Relaxed structures from a DFT study of interstitial O near the interface of amorphous Al2O3 on amorphous InGa3Zn2O8

They can include metastable forms and reference structures, such as a clean host or a free molecule. Learned potentials proposed many of the starting structures, and made any amorphous part.

A periodic cell (Al104Ga60In20O317Zn40), relaxed in HSE06:
541
Lattice="11 11 0 -11 11 0 0 0 25.3497" pbc="T T T"
O 7.88 9.342 0.247
O -3.162 9.374 0.223
Ga -2.61 14.923 0.22
Ga -2.685 3.911 0.269
O 0.222 9.898 0.26
O 0.293 20.908 0.28
In 2.534 3.882 0.398
In 2.535 14.924 0.38
Zn 7.608 11.316 0.642
O -5.413 7.216 0.692
Zn -3.529 11.305 0.686
Zn -7.385 11.694 0.682
Zn 3.524 11.734 0.695
O 5.845 7.132 0.916
Ga -1.458 9.084 0.946
Ga -5.442 16.213 0.941
Ga 5.545 16.258 0.937
Ga -1.398 20.082 0.935
Ga 3.219 7.279 1.045
Ga 3.462 18.352 0.974
O -2.113 5.482 1.15
O 3.685 5.473 1.103
O 3.692 16.477 1.108
In -0.098 6.176 1.238
O 1.392 7.737 1.216
O -5.227 14.17 1.19
O 5.813 14.195 1.18
O -2.028 16.473 1.151
In -0.003 17.188 1.249
O 1.533 18.718 1.18
O -2.006 2.845 1.621
O -2.001 13.841 1.593
Zn -0.049 13.875 1.65
O 0.363 1.009 1.747
Zn -0.056 2.89 1.685
O 3.24 10.142 1.724
O 0.329 11.97 1.726
O -8.017 13.313 1.693
O 2.94 13.346 1.674
O -7.709 10.134 1.753
Zn -9.547 9.685 1.893
Zn 1.384 9.798 1.878
O -2.048 10.543 2.149
O 9.004 10.543 2.132
O 6.336 11.363 2.138
O -4.749 11.358 2.206
O -1.162 7.788 2.342
O 0.754 15.479 2.341
O -1.116 18.795 2.331
O 0.7 4.512 2.368
Ga -4.974 13.109 2.627
Ga 6.067 13.091 2.591
O 3.898 7.82 2.697
O -5.011 5.537 2.774
Zn -2.735 6.408 2.794
O -7.071 7.828 2.756
O -5.017 16.43 2.801
Zn -2.678 17.405 2.778
Ga 5.625 7.257 3.109
O -3.769 8.017 3.104
Ga -0.745 11.396 3.136
Ga 10.298 11.388 3.133
O 7.277 7.976 3.222
Zn -2.294 3.653 3.31
Ga -5.399 7.307 3.338
Zn -2.309 14.656 3.272
Ga 3.822 9.895 3.429
In 7.29 10.001 3.44
Ga -7.151 9.895 3.468
In -3.729 10.023 3.483
Ga -8.182 13.028 3.473
Ga 2.828 13.048 3.461
O 0.343 9.855 3.594
O 0.381 20.844 3.592
O 4.663 13.544 3.832
O 0.98 6.758 3.926
O -3.72 13.439 3.938
O 7.271 13.443 3.946
O -6.355 13.538 3.883
Zn 4.781 15.583 3.893
O 0.95 17.735 3.881
Ga -0.282 8.084 3.959
Zn -6.229 15.581 3.955
Ga -0.287 19.087 3.963
Ga 1.248 4.848 4.096
O 2.834 11.377 4.107
Ga 1.263 15.83 4.077
O -8.137 11.366 4.152
O -0.999 1.841 4.279
O -2.31 5.235 4.313
Zn 2.86 7.138 4.325
O 5.405 9.817 4.34
O -1.004 12.846 4.283
O -2.289 16.217 4.308
Zn 2.801 18.144 4.29
O -5.589 9.758 4.407
O 1.733 2.961 4.579
O 1.759 13.971 4.583
O 3.086 5.192 4.688
O 3.109 16.217 4.653
O 8.62 10.672 4.936
O 5.063 7.222 5.026
O -8.05 8.92 5.022
O 2.953 8.952 4.983
O -2.386 10.68 4.96
Zn -9.405 10.342 5.125
Zn 1.584 10.35 5.106
O -5.869 7.22 5.159
Ga -2.704 12.522 5.22
Ga 8.306 12.51 5.212
Ga 5.492 13.458 5.539
O -0.968 8.028 5.636
Ga -5.534 13.451 5.586
O 5.905 15.268 5.608
O -0.951 19.029 5.639
O -5.099 15.25 5.654
O 0.518 4.707 5.837
O 0.526 15.712 5.819
Zn -0.284 2.906 5.864
Ga 4.638 8.865 5.892
Zn -0.313 13.932 5.868
Ga -6.402 8.846 5.979
O -4.364 12.158 6.131
O 6.651 12.171 6.128
In -3.195 4.978 6.214
In -3.192 15.974 6.204
Zn 4.822 5.931 6.388
Zn 4.799 16.854 6.417
O -2.24 2.858 6.492
In 2.446 3.877 6.52
O -2.247 13.85 6.507
In 2.436 14.869 6.515
Zn -0.256 6.346 6.595
Zn -0.251 17.343 6.595
In -1.89 9.572 6.71
In 9.111 9.573 6.689
O 0.587 10.298 6.704
O 4.053 13.453 6.715
O 0.59 21.311 6.714
O -6.972 13.433 6.753
O 4.55 10.441 6.946
O -6.469 10.435 7.003
O -3.908 9.173 7.246
O 7.094 9.177 7.208
Ga -4.698 10.813 7.388
Ga 6.31 10.819 7.376
O 0.95 13.489 7.449
O 0.966 2.484 7.456
O -1.823 5.736 7.472
O 1.326 7.063 7.496
O -1.809 16.715 7.467
O 1.323 18.076 7.488
O -4.679 17.038 7.624
O 3.662 5.102 7.717
O -4.699 6.004 7.66
O 4.239 8.043 7.718
O 3.612 16.092 7.734
O -6.783 8.041 7.787
Ga 0.859 8.758 7.788
Zn -9.492 11.616 7.781
Zn 1.488 11.621 7.753
Ga 0.858 19.768 7.793
O -2.141 11.258 8.096
O 8.855 11.26 8.077
Ga 4.437 12.922 8.424
O -0.883 8.856 8.481
Ga -6.562 12.917 8.462
In -2.967 13.211 8.492
In 8.038 13.218 8.468
O -0.893 19.855 8.465
Ga 3.87 9.774 8.604
Zn 2.897 6.715 8.688
Ga -7.141 9.775 8.678
O -4.883 12.157 8.712
O 6.119 12.171 8.693
Zn 2.864 17.697 8.707
In -4.828 7.818 8.785
In 6.183 7.83 8.755
O 3.146 11.726 8.843
O -8.961 9.515 8.939
O 2.064 9.493 8.916
O -7.851 11.731 8.907
Ga -5.575 15.841 8.895
O -3.896 14.996 9.015
Ga 5.449 15.828 8.952
O -3.876 3.987 9.072
Ga 0.371 2.752 9.224
Zn -2.219 5.133 9.24
Ga 0.364 13.741 9.222
Zn -2.231 16.124 9.233
O -1.355 3.217 9.52
O -1.357 14.216 9.543
O -5.528 9.688 9.646
O 5.479 9.707 9.588
O 4.479 14.295 9.636
O 0.259 0.881 9.702
O 0.263 11.871 9.697
O -6.516 14.304 9.652
O 1.617 3.962 9.842
Ga -1.404 10.945 9.8
Ga 9.598 10.945 9.776
O 4.851 6.307 9.934
Ga -1.503 7.918 9.927
O 1.599 14.954 9.852
Ga -1.504 18.903 9.905
O -6.136 6.29 9.973
O -3.218 7.307 9.975
O -3.221 18.308 9.957
Zn 1.948 11.033 10.338
O -0.924 6.246 10.361
Zn -9.074 11.056 10.387
O -0.937 17.233 10.365
Zn -4.711 11.237 10.578
Zn 6.286 11.249 10.551
O -2.784 12.013 10.572
O 8.219 12.007 10.56
O 2.111 17.898 10.645
O 2.143 6.92 10.651
Ga 3.084 3.348 10.835
Ga 3.083 14.348 10.824
O -1.207 9.478 10.999
O -1.206 20.476 10.968
In 0.753 5.429 11.172
In 0.72 16.39 11.197
O 2.993 9.802 11.346
O -8.034 9.806 11.374
O 2.452 12.742 11.495
O -8.556 12.765 11.553
In -1.861 2.597 11.656
Ga 4.42 6.37 11.736
In -1.838 13.589 11.688
Zn -3.171 17.303 11.732
Zn -3.161 6.318 11.752
Ga 4.438 17.357 11.774
Ga 2.207 8.293 11.92
Ga 2.201 19.268 11.905
O -0.031 3.566 11.983
O 3.562 4.668 12.043
O 3.576 15.651 12.046
O -5.68 12.012 12.084
O 5.333 12.029 12.063
O -0.002 14.52 12.066
O -2.799 15.445 12.131
O -2.792 4.457 12.154
O -4.923 6.909 12.42
O 6.064 6.913 12.386
Zn 3.683 11.169 12.52
Zn -7.312 11.133 12.574
O -0.686 1.127 12.835
O -0.699 12.052 12.817
Ga 1.074 12.545 12.776
Ga -1.147 20.085 12.808
Ga 1.102 1.552 12.854
Ga -1.138 9.104 12.859
O -2.511 18.845 12.936
O 3.503 7.46 12.984
O -2.499 7.851 12.969
O 0.637 8.322 13.008
O 3.497 18.458 12.992
O 0.624 19.311 12.985
O 0.625 5.65 13.293
O 0.668 16.629 13.291
Ga -4.801 12.853 13.422
Ga 6.195 12.865 13.413
Ga 6.734 8.242 13.516
O 1.98 11.068 13.5
Ga -4.258 8.24 13.553
O -9.021 11.076 13.564
O -2.959 13.093 13.614
O 8.038 13.111 13.616
Al 0.06 4.059 13.699
O -4.988 14.663 13.683
O 6.002 14.671 13.692
Al -3.171 4.092 13.84
Zn 4.141 4.143 13.774
O -4.439 10.03 13.798
O 6.578 10.035 13.775
Al 0.162 15.044 13.837
Al -3.152 15.079 13.823
Zn 4.123 15.133 13.786
O 1.396 13.786 14.037
O 1.295 2.869 14.087
Al 0.715 7.055 14.293
Al 0.717 18.046 14.266
O -1.266 10.02 14.45
O 9.715 10.038 14.373
O -1.448 4.026 14.606
Ga -1.54 11.936 14.581
Ga 9.455 11.964 14.572
O -1.449 14.997 14.584
O -3.486 5.61 14.797
Al -7.251 7.5 14.84
Al 3.762 7.486 14.814
O -3.472 16.601 14.775
O 4.237 5.703 15.028
O 4.215 16.704 15.032
O -5.219 7.614 15.102
O 5.797 7.608 15.08
O -7.626 9.297 15.113
O 3.395 9.291 15.078
Al 2.043 10.478 15.125
O -5.471 12.358 15.127
O 5.547 12.364 15.125
Al -8.982 10.475 15.201
O 2.117 6.781 15.269
O -0.65 7.286 15.348
Al -4.515 10.839 15.333
Al 6.512 10.847 15.307
O 2.098 17.801 15.274
O -0.669 18.282 15.291
O 3.327 3.432 15.506
O 3.332 14.427 15.528
Al -5.105 5.796 15.633
Al -5.084 16.775 15.61
Al -2.22 6.508 15.748
Al -2.223 17.494 15.748
Al 1.527 13.501 15.815
Al -1.041 20.002 15.838
O -0.446 1.908 15.897
Al 1.472 2.525 15.862
Al 2.589 5.125 15.894
O -2.916 11.369 15.91
O 8.105 11.37 15.911
O -0.408 12.896 15.872
O 0.852 15.283 15.871
Al 2.552 16.128 15.865
Al -1.009 9.002 15.963
O 0.735 9.657 16.024
O 2.359 11.943 16.049
O 0.893 4.287 16.127
O -2.705 8.233 16.091
O -8.694 11.975 16.063
O -2.694 19.238 16.082
O 0.648 20.673 16.068
Al -6.177 13.694 16.178
Al 4.842 13.703 16.182
Al -1.127 3.571 16.401
Al -1.11 14.562 16.371
O -5.25 9.802 16.528
O 5.78 9.811 16.499
O -5.123 15.115 16.479
O 5.867 15.136 16.493
Al -4.375 8.226 16.741
Al 6.622 8.216 16.71
Al 4.117 9.362 16.702
Al -6.915 9.351 16.762
O -1.954 5.184 16.929
O -2.806 13.862 16.942
O -1.928 16.174 16.92
O -2.841 2.869 16.967
O -6.914 7.635 17.012
O 4.13 7.658 17.016
O -4.205 17.368 17.132
O -4.244 6.387 17.169
Al -3.592 15.4 17.347
Al -3.612 4.422 17.372
Al -2.939 12.207 17.473
Al 8.068 12.205 17.483
O 2.729 5.319 17.633
O -8.101 10.194 17.627
O 2.637 16.3 17.608
Al 1.24 9.636 17.747
O 3.005 10.198 17.662
O -6.618 12.937 17.666
O 4.428 12.95 17.683
O 1.621 2.543 17.822
O 1.653 13.567 17.764
Al 1.141 20.62 17.816
Al -8.258 12.025 17.934
Al 2.803 12.03 17.916
O -0.711 9.135 18.066
Al 2.918 17.971 18.147
O -0.615 3.477 18.222
Al 1.258 4.36 18.224
Al 2.962 6.993 18.157
O 1.507 7.982 18.226
O -0.561 14.474 18.194
O 1.466 18.948 18.238
O -0.711 20.12 18.237
O -4.368 11.622 18.326
O 6.644 11.603 18.347
Al 1.269 15.338 18.347
O 6.891 8.526 18.433
O 0.216 5.771 18.512
O -4.077 8.548 18.467
O -1.521 11.822 18.462
O 9.427 11.81 18.539
Al 0.043 12.804 18.52
Al 0 1.819 18.58
O -10.037 11.224 18.618
O 1.02 11.211 18.574
O 0.204 16.734 18.625
Al -1.425 5.106 18.915
Al -3.652 6.85 18.925
Al -0.138 7.457 18.934
Al -3.681 17.828 18.897
Al -1.45 16.056 18.965
Al -0.18 18.444 18.986
O -3.382 4.82 19.084
O -1.904 6.911 19.05
O -3.377 15.742 19.068
O -1.94 17.854 19.086
Al -5.782 12.538 19.207
Al 5.255 12.572 19.246
Al -1.433 10.255 19.317
Al -4.535 10.065 19.401
Al 6.476 10.065 19.365
Al 9.514 10.241 19.416
O -6.217 9.371 19.609
O -7.512 11.919 19.669
O 3.511 11.941 19.675
O 3.497 6.844 19.813
O 4.891 9.332 19.799
O 3.547 17.798 19.767
O 5.97 6.361 19.947
O 1.929 4.28 20.042
O -4.96 6.458 20.064
O -4.976 13.906 20.128
O 6.095 13.94 20.128
O 1.984 15.25 20.066
O -2.923 10.101 20.201
O 0.593 12.892 20.233
O 0.539 1.91 20.286
O 8.009 9.91 20.261
Al 1.108 11.139 20.463
Al -9.963 11.164 20.506
Al -4.776 15.682 20.49
Al 6.245 15.73 20.521
O -1.082 4.825 20.638
Al -6.017 7.847 20.594
O -8.858 9.742 20.584
O 2.248 9.746 20.623
O -5.178 11.459 20.614
O 0.309 7.507 20.66
Al 4.997 7.749 20.671
O -0.437 10.303 20.737
Al -7.175 10.444 20.668
Al 3.917 10.508 20.705
O 5.821 11.499 20.654
O -1.132 15.696 20.692
O 0.246 18.492 20.708
Al 2.999 5.492 20.804
Al 3.035 16.502 20.821
O -0.522 21.38 20.842
Al 1.378 3.072 21.229
Al 1.415 14.03 21.232
O 4.44 4.632 21.401
O 4.462 15.601 21.383
Al 0.152 5.865 21.525
Al 1.854 8.147 21.537
O -4.666 8.634 21.532
Al -4.348 12.816 21.47
Al 6.772 12.879 21.489
Al 0.139 16.812 21.545
Al 1.783 19.164 21.542
O 6.417 8.161 21.702
O -2.557 2.632 21.904
O -7.329 8.246 21.851
Al 7.696 9.262 21.884
Al -3.302 9.595 21.859
O 1.896 17.267 21.923
O -3.721 4.994 22.015
O 1.886 6.244 21.951
O 3.704 8.12 21.956
O -2.679 13.36 21.957
O -3.753 15.898 22.011
Al -2.014 4.37 22.089
Al -2.073 15.211 22.137
O 2.79 13.429 22.236
O -8.245 13.482 22.245
O -9.897 11.407 22.293
O 1.077 11.407 22.258
O 0.469 3.996 22.397
O 0.547 14.988 22.389
O 3.951 10.896 22.523
O -7.005 10.955 22.461
O 7.715 11.602 22.503
Al -0.289 10.172 22.56
Al 4.242 14.371 22.638
Al -0.311 21.219 22.641
O -1.82 9.053 22.682
Al -6.786 14.402 22.657
O -1.147 6.011 22.791
O -3.802 11.114 22.826
O -5.303 13.449 22.832
O 5.753 13.484 22.839
O -1.111 16.998 22.803
O -1.78 20.005 22.752
O 0.889 8.823 23.032
O 6.954 10.521 23.022
Al 2.531 11.829 23.042
Al -8.428 11.853 23.037
O 0.9 19.852 23.051
Al -4.381 5.808 23.433
O -5.948 6.429 23.405
Al -2.475 12.38 23.449
Al -4.348 16.769 23.446
Al -1.703 7.486 23.534
Al -6.726 7.952 23.453
Al -5.538 10.836 23.487
Al 8.791 12.802 23.501
Al 4.234 7.783 23.567
Al -1.641 18.436 23.59
O 5.051 6.287 23.664
Al 5.265 10.669 23.673
O -0.983 11.477 23.839
O 10.104 11.61 23.937
O -1.68 14.738 23.918
O -1.648 3.658 23.991
O -3.371 7.148 24.014
Al 0.083 14.973 24.049
Al 0.118 3.991 24.081
O -5.541 9.171 24.098
O -3.324 18.088 24.059
O 5.353 9.02 24.279
O -6.893 14.463 24.417
O 4.109 14.472 24.399
O -8.033 8.055 24.63
O 2.872 7.949 24.674
O 2.116 11.548 24.691
O -8.814 11.581 24.699
Al 5.767 13.577 24.742
O -4.306 4.63 24.817
Al 1.056 8.389 24.782
Al -5.221 13.597 24.758
O -4.276 15.545 24.817
Al 1.142 19.41 24.785
O -5.803 11.858 24.898
O 5.121 11.867 24.922
O -3.415 12.901 24.86
O 7.586 12.951 24.852
O 0.961 5.195 25.025
O -0.71 7.703 24.982
Al -4.373 8.221 25.04
O 0.966 16.147 25.006
O -0.628 18.698 25.013
O 0.649 2.647 25.102
Al 6.682 8.146 25.117
O 0.54 13.592 25.054
Al 0.485 0.78 25.24
Al 0.397 11.755 25.194
